Relaxed structures from a DFT study of an adatom of Ge on free-standing monolayer GeS (puckered)

They can include metastable forms and reference structures, such as a clean host or a free molecule. Learned potentials proposed many of the starting structures, and made any amorphous part.

A slab (Ge51S50, charge +2), relaxed in r2SCAN+rVV10:
101
Lattice="17.6653 0 0 0 23.0312 0 0 0 19" pbc="T T F"
Ge 0 18.073 7.52
Ge 0 23.027 7.491
Ge 7.103 0.002 7.808
Ge 10.561 0.002 7.808
Ge 3.617 0.08 7.751
Ge 14.048 0.08 7.75
Ge 3.514 18.336 7.827
Ge 14.151 18.335 7.826
S 1.756 21.447 7.824
S 15.91 21.446 7.823
Ge 0 4.628 7.873
Ge 3.568 4.594 7.88
Ge 7.076 4.577 7.909
Ge 10.589 4.576 7.909
Ge 14.098 4.593 7.88
Ge 0 9.129 7.946
Ge 0 13.657 7.895
Ge 3.558 13.687 7.933
Ge 14.107 13.687 7.933
Ge 7.059 18.435 7.923
Ge 10.606 18.435 7.923
Ge 3.552 9.129 7.964
Ge 7.077 9.119 7.987
Ge 10.588 9.119 7.986
Ge 14.113 9.129 7.963
Ge 7.069 13.745 7.982
Ge 10.596 13.745 7.982
S 1.765 2.97 8.121
S 15.9 2.969 8.121
S 1.814 16.651 8.102
S 15.851 16.651 8.102
S 5.293 21.438 8.085
S 8.832 21.397 8.149
S 12.371 21.438 8.084
S 5.303 2.943 8.169
S 8.832 2.949 8.181
S 12.362 2.942 8.169
S 1.775 7.519 8.251
S 5.307 7.507 8.283
S 8.833 7.499 8.292
S 12.358 7.507 8.282
S 15.891 7.519 8.251
S 1.782 12.091 8.255
S 5.328 12.116 8.308
S 12.337 12.116 8.307
S 15.883 12.091 8.254
S 8.833 12.16 8.334
S 5.276 16.836 8.286
S 8.833 16.849 8.282
S 12.39 16.836 8.286
S 0 18.973 9.796
S 0 0.672 9.866
Ge 1.601 20.637 9.97
Ge 16.063 20.637 9.969
S 3.5 0.622 10.084
S 7.065 0.64 10.136
S 10.6 0.64 10.136
S 14.166 0.621 10.083
S 0 5.198 10.194
S 3.523 5.177 10.209
S 7.062 5.174 10.24
S 10.604 5.173 10.239
S 14.142 5.176 10.208
S 0 14.416 10.197
S 3.529 14.441 10.241
S 14.136 14.441 10.24
S 7.016 19.206 10.21
S 10.649 19.206 10.21
S 3.413 19.283 10.173
S 14.251 19.283 10.172
S 0 9.799 10.258
S 3.537 9.803 10.277
S 7.073 9.801 10.3
S 10.592 9.801 10.3
S 14.128 9.803 10.277
S 7.06 14.522 10.282
S 10.605 14.522 10.282
Ge 1.838 2.321 10.391
Ge 15.828 2.32 10.391
Ge 5.302 20.883 10.424
Ge 12.363 20.883 10.424
Ge 5.312 2.242 10.463
Ge 12.354 2.242 10.462
Ge 8.833 2.261 10.48
Ge 1.77 6.811 10.544
Ge 15.895 6.811 10.544
Ge 1.755 16.017 10.467
Ge 15.91 16.017 10.466
Ge 8.832 20.794 10.489
Ge 5.301 6.788 10.576
Ge 8.833 6.784 10.588
Ge 12.365 6.787 10.575
Ge 1.767 11.406 10.575
Ge 5.306 11.405 10.616
Ge 8.833 11.41 10.637
Ge 12.359 11.405 10.615
Ge 15.898 11.406 10.575
Ge 5.266 16.07 10.598
Ge 8.833 16.132 10.592
Ge 12.399 16.07 10.598
Ge 0 22.03 11.509

A slab (Ge51S50, charge +2), relaxed in r2SCAN+rVV10:
101
Lattice="17.6653 0 0 0 23.0312 0 0 0 19" pbc="T T F"
Ge 0.001 20.366 7.574
Ge 7.062 4.5 8.437
Ge 10.604 4.5 8.437
Ge 7.074 9.127 8.439
Ge 10.593 9.127 8.438
Ge 3.536 4.524 8.477
Ge 14.131 4.524 8.477
Ge 0.001 4.552 8.522
Ge 0.001 9.12 8.478
Ge 3.534 9.122 8.464
Ge 14.133 9.122 8.464
Ge 3.517 13.747 8.522
Ge 14.15 13.747 8.521
Ge 7.056 13.801 8.507
Ge 10.611 13.801 8.507
Ge 3.596 23.01 8.532
Ge 7.09 22.999 8.532
Ge 10.576 22.999 8.532
Ge 14.071 23.01 8.531
Ge 0.001 13.729 8.559
Ge 7.07 18.451 8.591
Ge 10.597 18.451 8.59
Ge 3.547 18.51 8.698
Ge 14.12 18.51 8.698
Ge 0.001 0.257 8.836
S 5.283 2.877 8.775
S 8.833 2.894 8.768
S 12.384 2.877 8.775
S 1.767 7.509 8.785
S 5.307 7.517 8.758
S 8.833 7.509 8.751
S 12.36 7.517 8.757
S 15.9 7.509 8.784
S 1.762 12.137 8.836
S 15.905 12.137 8.836
S 5.294 12.178 8.812
S 8.833 12.21 8.803
S 12.373 12.178 8.811
S 1.756 2.917 8.863
S 15.911 2.917 8.862
S 8.833 16.842 8.888
S 5.253 16.873 8.91
S 12.414 16.873 8.909
S 5.293 21.389 8.893
S 8.833 21.38 8.87
S 12.374 21.389 8.893
S 1.745 16.875 8.976
S 15.922 16.875 8.976
Ge 0.001 18.313 9.107
S 1.638 21.401 9.052
S 16.029 21.401 9.052
S 7.063 5.19 10.738
S 10.604 5.19 10.738
S 7.076 9.832 10.749
S 10.591 9.832 10.748
S 3.51 0.625 10.817
S 14.156 0.625 10.816
S 7.076 0.662 10.832
S 10.592 0.662 10.832
S 0.001 5.229 10.816
S 3.55 5.228 10.769
S 14.117 5.228 10.768
S 0.001 9.793 10.797
S 3.547 9.805 10.779
S 14.12 9.805 10.779
S 7.056 14.496 10.828
S 10.611 14.496 10.827
S 14.137 14.456 10.85
S 0.001 14.417 10.904
S 3.53 14.456 10.851
S 7.063 19.133 10.911
S 10.604 19.133 10.91
S 3.539 19.144 11.023
S 14.128 19.143 11.022
S 0.001 0.783 11.095
Ge 5.308 2.256 11.097
Ge 8.834 2.303 11.102
Ge 12.359 2.257 11.097
Ge 1.785 6.846 11.096
Ge 5.326 6.833 11.065
Ge 8.833 6.799 11.053
Ge 12.341 6.833 11.065
Ge 15.882 6.846 11.095
Ge 1.774 11.384 11.139
Ge 5.309 11.415 11.111
Ge 8.834 11.437 11.097
Ge 12.358 11.415 11.11
Ge 15.893 11.384 11.138
Ge 1.854 2.371 11.195
Ge 15.812 2.371 11.195
Ge 5.295 16.072 11.206
Ge 8.834 16.087 11.184
Ge 12.372 16.072 11.205
Ge 8.834 20.743 11.204
Ge 5.347 20.773 11.241
Ge 12.32 20.772 11.241
Ge 1.772 15.969 11.304
Ge 15.894 15.969 11.304
S 0.001 19.092 11.275
Ge 1.804 20.707 11.426
Ge 15.863 20.706 11.426

A slab (Ge51S50), relaxed in r2SCAN+rVV10:
101
Lattice="17.6653 0 0 0 23.0312 0 0 0 19" pbc="T T F"
Ge 17.659 23.012 7.478
Ge 3.589 0.041 7.615
Ge 3.636 4.657 7.622
Ge 3.549 9.165 7.638
Ge 7.089 9.184 7.647
Ge 3.503 13.731 7.628
Ge 7.015 13.726 7.614
Ge 10.529 13.775 7.626
Ge 10.531 18.298 7.599
Ge 7.169 23.021 7.649
Ge 0.026 4.633 7.668
Ge 7.158 4.576 7.656
Ge 10.659 4.561 7.695
Ge 14.152 4.566 7.71
Ge 10.62 9.184 7.66
Ge 14.134 9.184 7.663
Ge 17.66 9.173 7.652
Ge 14.103 13.816 7.662
Ge 17.661 13.769 7.653
Ge 14.025 18.275 7.694
Ge 3.473 18.432 7.69
Ge 7.002 18.405 7.664
Ge 17.559 18.365 7.712
S 12.233 16.603 7.809
S 1.746 21.429 7.803
Ge 10.731 22.923 7.754
Ge 14.166 22.974 7.799
S 5.364 2.99 7.932
S 1.845 3.065 7.914
S 1.771 7.558 7.941
S 5.326 7.561 7.938
S 1.749 12.124 7.934
S 5.256 12.116 7.927
S 8.77 12.114 7.912
S 12.34 12.196 7.936
S 15.885 16.689 7.92
S 8.715 16.752 7.923
S 5.329 21.454 7.919
S 8.905 2.95 7.991
S 12.414 2.95 8.041
S 15.952 2.973 8.01
S 8.859 7.574 7.958
S 12.384 7.566 7.984
S 15.898 7.564 7.975
S 15.879 12.187 7.952
S 1.723 16.83 7.999
S 5.211 16.83 7.994
S 8.892 21.379 7.983
S 12.476 21.321 8.132
S 16.008 21.49 8.184
S 0.162 0.81 9.788
S 3.579 0.702 9.914
S 3.581 5.295 9.935
S 3.525 9.831 9.942
S 7.055 9.851 9.95
S 17.654 9.863 9.949
S 3.496 14.434 9.93
S 6.989 14.434 9.914
S 10.506 14.43 9.907
S 10.542 18.963 9.914
S 10.658 0.642 10.046
S 7.124 0.665 9.955
S 0.036 5.289 9.968
S 7.109 5.275 9.955
S 10.629 5.283 9.989
S 14.166 5.27 10.004
S 10.594 9.895 9.951
S 14.121 9.899 9.952
S 17.661 14.439 9.953
S 14.086 14.506 9.959
S 14.007 18.635 9.974
S 7.007 19.126 9.961
S 3.474 19.264 10.003
Ge 1.595 20.671 9.991
S 14.202 0.706 10.091
S 17.629 19.052 10.061
Ge 5.379 2.289 10.229
Ge 1.929 2.424 10.213
Ge 1.808 6.904 10.245
Ge 5.351 6.9 10.243
Ge 5.282 11.449 10.238
Ge 1.765 11.457 10.239
Ge 8.807 11.493 10.224
Ge 12.349 11.522 10.237
Ge 15.894 11.496 10.247
Ge 8.769 16.031 10.226
Ge 15.875 16.081 10.238
Ge 12.296 16.151 10.16
Ge 5.328 20.824 10.24
Ge 8.897 2.26 10.296
Ge 15.923 2.356 10.305
Ge 8.86 6.896 10.263
Ge 12.388 6.892 10.287
Ge 15.924 6.899 10.278
Ge 1.741 16.034 10.282
Ge 5.247 16.032 10.269
Ge 8.877 20.628 10.272
Ge 12.382 2.285 10.356
Ge 12.485 20.357 10.385
Ge 16.06 20.899 10.526
Ge 0.446 22.265 11.522

A slab (Ge51S50), relaxed in r2SCAN+rVV10:
101
Lattice="17.6653 0 0 0 23.0312 0 0 0 19" pbc="T T F"
Ge 17.456 21.362 7.332
Ge 1.162 0.171 8.496
Ge 14.121 22.833 8.525
Ge 3.78 0.502 8.626
S 1.672 20.831 8.62
Ge 17.563 18.13 8.737
Ge 3.52 18.205 8.716
Ge 10.552 22.942 8.657
Ge 7.006 22.986 8.673
Ge 10.65 4.613 8.825
Ge 14.156 4.61 8.763
Ge 0.029 4.719 8.785
Ge 14.063 18.222 8.81
Ge 7.014 18.286 8.791
Ge 10.548 18.28 8.83
S 15.967 3.017 8.885
Ge 7.171 4.744 8.894
Ge 3.62 4.811 8.899
S 15.721 21.088 8.9
S 12.296 21.309 8.945
S 12.409 2.967 8.997
Ge 0.004 9.219 9.004
Ge 3.559 9.217 9.029
Ge 7.106 9.216 9.048
Ge 10.631 9.209 9.037
Ge 14.13 9.214 9.007
Ge 3.531 13.705 8.983
Ge 7.061 13.711 9.014
Ge 10.568 13.723 9.02
Ge 14.089 13.727 9.011
Ge 17.644 13.715 8.981
S 8.769 21.358 8.99
S 5.164 21.468 8.958
S 8.866 3.033 9.071
S 1.85 3.179 9.09
S 5.376 3.181 9.12
S 1.735 16.612 9.103
S 5.295 16.64 9.167
S 15.793 16.57 9.178
S 8.779 16.705 9.209
S 12.285 16.662 9.23
S 1.782 7.609 9.278
S 5.335 7.61 9.314
S 8.873 7.602 9.306
S 12.389 7.586 9.277
S 15.902 7.607 9.252
S 1.756 12.118 9.322
S 5.299 12.108 9.346
S 15.871 12.131 9.324
S 8.822 12.111 9.361
S 12.331 12.126 9.351
S 0.214 0.591 10.637
S 14.223 0.547 10.796
S 10.634 0.615 10.953
S 7.071 0.685 10.98
S 3.602 0.835 10.954
S 17.591 18.926 11.001
S 3.474 19.034 10.964
S 6.973 19.136 11.033
Ge 1.65 20.589 11.022
Ge 16.033 2.109 11.078
S 0.005 5.239 11.13
S 14.184 5.156 11.109
S 14.068 19.036 11.082
S 10.536 19.112 11.081
Ge 12.466 2.156 11.249
S 10.659 5.187 11.165
S 3.569 5.297 11.241
S 7.136 5.283 11.239
Ge 5.177 20.738 11.238
Ge 8.883 2.229 11.332
Ge 1.76 2.299 11.345
S 3.531 9.839 11.347
S 14.132 9.847 11.33
S 17.657 9.845 11.323
S 14.075 14.429 11.31
S 3.51 14.459 11.261
S 7.039 14.458 11.298
S 10.543 14.462 11.31
S 17.642 14.452 11.266
Ge 15.892 20.602 11.253
Ge 8.757 20.73 11.306
Ge 12.329 20.704 11.283
Ge 5.406 2.373 11.389
S 7.079 9.838 11.369
S 10.614 9.833 11.36
Ge 12.433 6.756 11.532
Ge 15.892 6.8 11.514
Ge 15.847 16.048 11.515
Ge 1.739 16.084 11.455
Ge 5.271 16.085 11.5
Ge 8.786 16.092 11.539
Ge 8.937 6.834 11.581
Ge 1.75 6.856 11.554
Ge 5.36 6.885 11.601
Ge 1.756 11.454 11.631
Ge 15.889 11.458 11.63
Ge 12.317 16.068 11.555
Ge 5.303 11.447 11.655
Ge 8.85 11.445 11.668
Ge 12.367 11.452 11.656

A slab (Ge51S50), relaxed in r2SCAN+rVV10:
101
Lattice="17.6653 0 0 0 23.0312 0 0 0 19" pbc="T T F"
Ge 0.097 4.485 7.435
Ge 3.5 4.505 7.392
Ge 17.656 23.011 7.416
Ge 7.052 4.513 7.452
Ge 14.2 4.497 7.495
Ge 10.625 4.553 7.471
Ge 0.013 9.141 7.488
Ge 3.535 9.146 7.487
Ge 10.611 9.137 7.489
Ge 14.154 9.149 7.497
Ge 7.065 9.16 7.491
Ge 0.006 13.766 7.528
Ge 3.528 13.771 7.543
Ge 7.044 13.784 7.538
Ge 10.583 13.791 7.526
Ge 14.129 13.774 7.521
Ge 10.579 18.371 7.51
Ge 14.107 18.351 7.498
Ge 17.632 18.355 7.508
Ge 7.121 23.018 7.497
Ge 10.623 22.98 7.51
Ge 14.115 23.025 7.53
Ge 3.559 0.08 7.559
Ge 3.499 18.448 7.61
Ge 7.042 18.431 7.557
S 5.298 2.883 7.741
S 1.739 21.422 7.714
S 8.863 2.941 7.769
S 12.387 2.935 7.796
S 15.954 2.865 7.831
S 1.809 2.967 7.764
S 1.775 7.541 7.777
S 8.834 7.541 7.778
S 12.388 7.534 7.79
S 15.911 7.548 7.801
S 5.311 7.558 7.784
S 1.77 12.164 7.828
S 5.291 12.17 7.834
S 8.814 12.186 7.827
S 12.354 12.181 7.819
S 15.901 12.171 7.818
S 12.34 16.745 7.797
S 8.791 16.79 7.831
S 15.895 16.751 7.818
S 5.313 21.433 7.788
S 8.856 21.375 7.819
S 12.387 21.376 7.829
S 15.906 21.422 7.786
S 1.766 16.815 7.875
S 5.243 16.86 7.917
S 3.555 5.221 9.741
S 0.014 0.656 9.768
S 7.113 0.682 9.795
S 10.617 0.653 9.806
S 14.134 0.663 9.844
S 0.027 5.214 9.77
S 7.063 5.213 9.751
S 10.613 5.24 9.772
S 14.17 5.212 9.785
S 0.005 9.842 9.8
S 3.535 9.836 9.803
S 7.071 9.845 9.801
S 10.599 9.843 9.79
S 14.132 9.854 9.799
S 7.04 14.492 9.846
S 10.578 14.488 9.828
S 14.123 14.472 9.827
S 17.661 14.46 9.839
S 14.117 19.026 9.789
S 7.046 19.136 9.84
S 10.593 19.059 9.813
S 17.627 19.105 9.821
S 3.699 0.48 9.885
S 3.519 14.467 9.856
S 3.467 19.272 9.947
Ge 1.645 20.697 9.898
Ge 5.308 2.279 10.049
Ge 8.868 2.287 10.08
Ge 12.356 2.275 10.105
Ge 15.873 2.313 10.13
Ge 1.794 6.798 10.086
Ge 5.285 6.817 10.083
Ge 8.819 6.825 10.071
Ge 12.398 6.827 10.085
Ge 15.957 6.816 10.101
Ge 1.771 11.432 10.127
Ge 5.296 11.433 10.129
Ge 8.831 11.446 10.118
Ge 15.907 11.444 10.116
Ge 12.362 11.451 10.112
Ge 8.815 16.1 10.135
Ge 12.353 16.091 10.111
Ge 15.889 16.064 10.129
Ge 12.373 20.645 10.121
Ge 8.857 20.701 10.123
Ge 15.836 20.733 10.113
Ge 5.35 20.862 10.122
Ge 1.75 16.055 10.17
Ge 5.274 16.071 10.198
Ge 1.886 1.478 11.045
Ge 0.645 22.285 11.608

A slab (Ge51S50, charge +1, net moment 1 μB), relaxed in r2SCAN+rVV10:
101
Lattice="17.6653 0 0 0 23.0312 0 0 0 19" pbc="T T F"
Ge 17.636 22.981 7.463
Ge 3.592 0.051 7.616
Ge 17.612 18.244 7.594
Ge 0.004 4.622 7.716
Ge 3.601 4.631 7.681
Ge 7.116 4.582 7.713
Ge 10.625 4.573 7.736
Ge 14.136 4.566 7.744
Ge 3.53 13.719 7.748
Ge 14.11 13.742 7.748
Ge 17.661 13.717 7.736
Ge 14.092 18.322 7.694
Ge 3.493 18.37 7.707
Ge 7.028 18.41 7.738
Ge 10.569 18.359 7.705
S 1.745 21.416 7.748
Ge 7.125 23.021 7.657
Ge 10.63 22.988 7.701
Ge 14.113 23.021 7.705
Ge 3.549 9.158 7.754
Ge 7.087 9.162 7.767
Ge 10.609 9.152 7.774
Ge 14.126 9.156 7.768
Ge 17.663 9.156 7.755
Ge 7.045 13.746 7.766
Ge 10.572 13.762 7.766
S 1.806 3.02 7.943
S 5.301 21.437 7.938
S 12.387 2.947 8.038
S 5.332 2.972 7.975
S 8.866 2.955 8.014
S 15.932 2.951 8.029
S 1.774 7.545 8.044
S 1.762 16.74 8.012
S 12.321 16.726 8.005
S 15.864 16.684 7.978
S 8.853 21.386 7.992
S 12.398 21.382 8.019
S 15.932 21.425 7.971
S 5.319 7.548 8.054
S 8.847 7.542 8.07
S 12.374 7.535 8.08
S 15.896 7.545 8.065
S 1.766 12.117 8.061
S 5.295 12.126 8.08
S 15.884 12.135 8.063
S 8.811 12.152 8.091
S 12.339 12.153 8.083
S 5.247 16.821 8.095
S 8.775 16.791 8.055
S 0.097 0.72 9.805
S 3.539 0.666 9.93
S 17.635 19.033 9.907
Ge 1.62 20.654 9.918
S 10.619 0.641 10.014
S 7.089 0.652 9.971
S 14.165 0.65 10.024
S 0.021 5.24 10.026
S 3.556 5.237 10.004
S 7.084 5.224 10.03
S 17.657 14.436 10.037
S 14.112 14.466 10.048
S 14.126 19.006 9.99
S 10.587 19.08 10.005
S 7.01 19.167 10.027
S 3.444 19.257 10.033
S 10.614 5.225 10.052
S 14.155 5.216 10.054
S 3.534 9.821 10.066
S 7.068 9.83 10.079
S 10.596 9.842 10.081
S 14.126 9.846 10.072
S 17.662 9.83 10.062
S 3.513 14.443 10.053
S 7.03 14.483 10.068
S 10.565 14.489 10.063
Ge 1.882 2.38 10.227
Ge 5.343 2.269 10.27
Ge 8.86 2.259 10.315
Ge 12.361 2.258 10.339
Ge 15.867 2.304 10.311
Ge 5.327 6.843 10.35
Ge 1.792 6.854 10.339
Ge 1.745 16.034 10.337
Ge 12.347 16.095 10.33
Ge 15.887 16.051 10.312
Ge 12.398 20.632 10.322
Ge 8.849 20.72 10.31
Ge 15.954 20.72 10.26
Ge 5.307 20.851 10.269
Ge 8.846 6.836 10.368
Ge 12.377 6.831 10.377
Ge 15.911 6.847 10.361
Ge 1.767 11.431 10.372
Ge 5.297 11.43 10.387
Ge 8.826 11.446 10.395
Ge 15.897 11.447 10.372
Ge 12.357 11.455 10.388
Ge 5.258 16.057 10.393
Ge 8.8 16.095 10.365
Ge 0.426 22.184 11.537

A slab (Ge51S50, charge +2), relaxed in HSE06:
101
Lattice="17.7165 0 0 0 23.2662 0 0 0 19" pbc="T T F"
Ge 0 0.045 7.498
Ge 0 18.235 7.493
Ge 7.131 0.048 7.822
Ge 10.586 0.048 7.822
Ge 3.637 0.134 7.757
Ge 14.08 0.133 7.757
Ge 3.527 18.538 7.845
Ge 14.19 18.538 7.845
S 1.767 21.732 7.819
S 15.95 21.731 7.818
Ge 0 4.698 7.88
Ge 3.579 4.665 7.89
Ge 7.1 4.651 7.919
Ge 10.616 4.65 7.919
Ge 14.138 4.665 7.89
Ge 0 13.796 7.914
Ge 0 9.229 7.96
Ge 3.562 9.228 7.978
Ge 7.095 9.22 8.002
Ge 10.621 9.22 8.002
Ge 14.154 9.228 7.978
Ge 3.567 13.834 7.959
Ge 14.149 13.834 7.959
Ge 7.091 13.89 8.009
Ge 10.625 13.89 8.009
Ge 7.078 18.662 7.967
Ge 10.638 18.661 7.967
S 1.77 3.038 8.122
S 15.946 3.037 8.122
S 1.826 16.846 8.126
S 15.89 16.846 8.126
S 5.313 21.723 8.092
S 12.404 21.723 8.092
S 5.322 3.015 8.173
S 8.858 3.02 8.192
S 12.395 3.015 8.172
S 8.858 21.674 8.163
S 1.78 7.618 8.263
S 5.322 7.605 8.298
S 8.858 7.601 8.307
S 12.395 7.605 8.297
S 15.937 7.618 8.263
S 1.789 12.235 8.282
S 15.928 12.235 8.282
S 5.343 12.266 8.34
S 12.373 12.266 8.339
S 5.295 17.056 8.336
S 8.858 17.084 8.34
S 12.421 17.056 8.336
S 8.858 12.305 8.367
S 0 19.227 9.738
S 0 0.704 9.873
Ge 1.594 20.889 9.942
Ge 16.123 20.888 9.942
S 3.517 0.688 10.085
S 7.085 0.697 10.145
S 10.631 0.697 10.145
S 14.199 0.688 10.084
S 0 5.277 10.198
S 3.533 5.254 10.216
S 7.083 5.257 10.246
S 10.634 5.257 10.246
S 14.184 5.254 10.215
S 0 14.584 10.207
S 3.409 19.549 10.163
S 7.032 19.484 10.235
S 10.684 19.484 10.235
S 14.307 19.549 10.163
S 0 9.914 10.268
S 3.547 9.918 10.286
S 7.092 9.917 10.311
S 10.624 9.917 10.311
S 14.17 9.918 10.286
S 3.537 14.617 10.258
S 14.179 14.617 10.258
S 7.081 14.699 10.299
S 10.635 14.699 10.299
Ge 1.838 2.374 10.386
Ge 15.878 2.374 10.386
Ge 5.306 21.157 10.426
Ge 12.41 21.157 10.426
Ge 5.331 2.309 10.463
Ge 8.858 2.319 10.487
Ge 12.386 2.309 10.462
Ge 1.775 6.89 10.55
Ge 15.941 6.89 10.549
Ge 1.755 16.189 10.485
Ge 15.961 16.188 10.485
Ge 8.858 21.072 10.502
Ge 5.314 6.867 10.585
Ge 8.858 6.867 10.598
Ge 12.402 6.867 10.584
Ge 1.772 11.519 10.594
Ge 5.319 11.518 10.637
Ge 12.397 11.518 10.637
Ge 15.944 11.519 10.594
Ge 5.281 16.239 10.634
Ge 12.435 16.239 10.634
Ge 8.858 16.304 10.632
Ge 8.858 11.521 10.66
Ge 0 22.266 11.507

A slab (Ge51S50, charge +2), relaxed in HSE06:
101
Lattice="17.7165 0 0 0 23.2662 0 0 0 19" pbc="T T F"
Ge 0 20.633 7.574
Ge 7.092 9.2 8.33
Ge 10.625 9.2 8.33
Ge 7.082 4.53 8.384
Ge 10.635 4.529 8.384
Ge 3.544 4.553 8.428
Ge 14.172 4.553 8.428
Ge 0 9.191 8.37
Ge 3.543 9.194 8.355
Ge 14.174 9.194 8.355
Ge 3.525 13.893 8.417
Ge 14.192 13.893 8.417
Ge 7.076 13.952 8.412
Ge 10.641 13.952 8.413
Ge 3.605 0.006 8.541
Ge 14.111 0.006 8.542
Ge 0 4.585 8.476
Ge 0 13.873 8.452
Ge 7.111 23.26 8.534
Ge 10.606 23.26 8.535
Ge 7.09 18.687 8.571
Ge 10.627 18.687 8.572
S 5.296 2.912 8.748
S 8.858 2.928 8.739
S 12.42 2.911 8.748
S 1.772 7.584 8.694
S 5.321 7.592 8.668
S 8.858 7.587 8.661
S 12.396 7.592 8.668
S 15.945 7.584 8.694
S 1.767 12.282 8.73
S 5.309 12.328 8.711
S 12.408 12.328 8.711
S 15.95 12.282 8.73
S 8.858 12.36 8.705
Ge 3.56 18.747 8.683
Ge 14.157 18.747 8.683
Ge 0 0.279 8.849
S 1.758 2.952 8.837
S 15.959 2.952 8.837
S 8.858 17.074 8.849
S 1.744 17.118 8.943
S 5.268 17.106 8.872
S 12.448 17.106 8.872
S 15.973 17.118 8.944
S 8.858 21.642 8.872
S 5.307 21.65 8.896
S 12.41 21.65 8.896
Ge 0 18.554 9.091
S 1.637 21.654 9.065
S 16.08 21.654 9.065
S 7.094 9.948 10.628
S 10.622 9.948 10.628
S 3.559 5.307 10.703
S 7.084 5.27 10.669
S 10.633 5.27 10.668
S 14.158 5.306 10.703
S 0 9.908 10.676
S 3.556 9.92 10.657
S 14.161 9.92 10.657
S 3.536 14.625 10.742
S 14.18 14.624 10.743
S 7.075 14.664 10.729
S 10.642 14.664 10.73
S 3.522 0.671 10.818
S 7.096 0.707 10.827
S 10.621 0.707 10.827
S 14.195 0.671 10.818
S 0 5.312 10.753
S 0 14.576 10.795
S 7.084 19.367 10.893
S 10.633 19.367 10.893
Ge 1.791 6.932 11.008
Ge 5.341 6.916 10.977
Ge 8.858 6.884 10.966
Ge 12.376 6.916 10.977
Ge 15.926 6.932 11.008
Ge 1.778 11.496 11.023
Ge 5.322 11.528 10.997
Ge 8.858 11.549 10.985
Ge 12.395 11.528 10.997
Ge 15.939 11.496 11.023
S 3.555 19.371 11.009
S 14.162 19.371 11.01
S 0 0.839 11.099
Ge 5.325 2.307 11.075
Ge 12.392 2.307 11.075
Ge 8.858 2.353 11.077
Ge 5.308 16.229 11.138
Ge 8.858 16.244 11.119
Ge 12.409 16.229 11.139
Ge 1.863 2.425 11.172
Ge 15.853 2.425 11.172
Ge 1.772 16.119 11.237
Ge 15.945 16.119 11.237
Ge 5.365 21.004 11.235
Ge 8.858 20.975 11.197
Ge 12.351 21.003 11.235
S 0 19.315 11.259
Ge 1.812 20.925 11.426
Ge 15.905 20.926 11.426

A slab (Ge51S50, charge +1, net moment 1 μB), relaxed in HSE06:
101
Lattice="17.7165 0 0 0 23.2662 0 0 0 19" pbc="T T F"
Ge 17.686 23.229 7.464
Ge 7.154 0.004 7.644
Ge 3.61 0.068 7.606
Ge 17.665 18.42 7.557
Ge 14.154 0.003 7.694
Ge 7.141 4.636 7.706
Ge 10.66 4.625 7.731
Ge 14.184 4.614 7.744
Ge 0.005 4.668 7.718
Ge 3.613 4.68 7.682
Ge 0 9.239 7.748
Ge 3.559 9.242 7.747
Ge 3.539 13.85 7.731
Ge 17.712 13.847 7.716
Ge 7.065 13.877 7.749
Ge 14.153 13.876 7.731
Ge 10.596 18.547 7.687
Ge 14.129 18.505 7.669
Ge 3.498 18.559 7.689
Ge 7.045 18.603 7.725
S 1.754 21.666 7.739
Ge 10.665 23.234 7.689
Ge 7.108 9.246 7.758
Ge 10.644 9.237 7.765
Ge 14.171 9.239 7.76
Ge 10.603 13.895 7.75
S 1.814 3.066 7.94
S 5.323 21.689 7.92
S 5.353 3.023 7.966
S 8.895 3.008 8.006
S 12.426 2.998 8.032
S 15.982 2.995 8.028
S 1.781 7.629 8.041
S 1.771 12.249 8.05
S 1.768 16.926 7.999
S 12.352 16.913 7.988
S 15.909 16.869 7.958
S 8.796 16.984 8.044
S 8.883 21.632 7.977
S 12.436 21.628 8.005
S 15.976 21.673 7.956
S 5.335 7.633 8.05
S 8.874 7.63 8.066
S 12.414 7.62 8.078
S 15.946 7.628 8.063
S 5.31 12.259 8.07
S 8.837 12.286 8.081
S 12.376 12.289 8.073
S 15.931 12.267 8.052
S 5.258 17.017 8.091
S 0.103 0.731 9.803
S 3.561 0.696 9.913
S 17.689 19.257 9.855
Ge 1.62 20.874 9.89
S 7.115 0.68 9.953
S 10.652 0.67 9.996
S 14.205 0.679 10.008
S 0.025 5.304 10.023
S 3.569 5.301 10
S 7.108 5.293 10.019
S 10.648 5.293 10.042
S 14.2 5.282 10.048
S -0.002 9.942 10.046
S 3.52 14.603 10.028
S 7.05 14.644 10.041
S 14.153 14.632 10.022
S 17.705 14.596 10.009
S 10.595 14.653 10.037
S 14.17 19.222 9.955
S 10.618 19.296 9.977
S 7.03 19.395 10.001
S 3.449 19.488 10
S 3.544 9.932 10.05
S 7.089 9.942 10.062
S 10.629 9.955 10.062
S 14.169 9.958 10.055
Ge 1.892 2.401 10.215
Ge 15.996 20.93 10.235
Ge 5.323 21.079 10.243
Ge 5.368 2.3 10.253
Ge 8.89 2.289 10.299
Ge 12.398 2.287 10.326
Ge 15.915 2.326 10.301
Ge 1.801 6.92 10.332
Ge 5.345 6.91 10.34
Ge 1.746 16.193 10.316
Ge 15.935 16.214 10.285
Ge 8.824 16.255 10.345
Ge 12.381 16.259 10.305
Ge 12.438 20.844 10.298
Ge 8.879 20.94 10.286
Ge 8.875 6.905 10.357
Ge 12.416 6.898 10.369
Ge 15.961 6.913 10.353
Ge 1.773 11.543 10.354
Ge 5.312 11.541 10.37
Ge 8.853 11.557 10.377
Ge 12.395 11.567 10.37
Ge 15.944 11.559 10.354
Ge 5.271 16.213 10.378
Ge 0.443 22.413 11.536
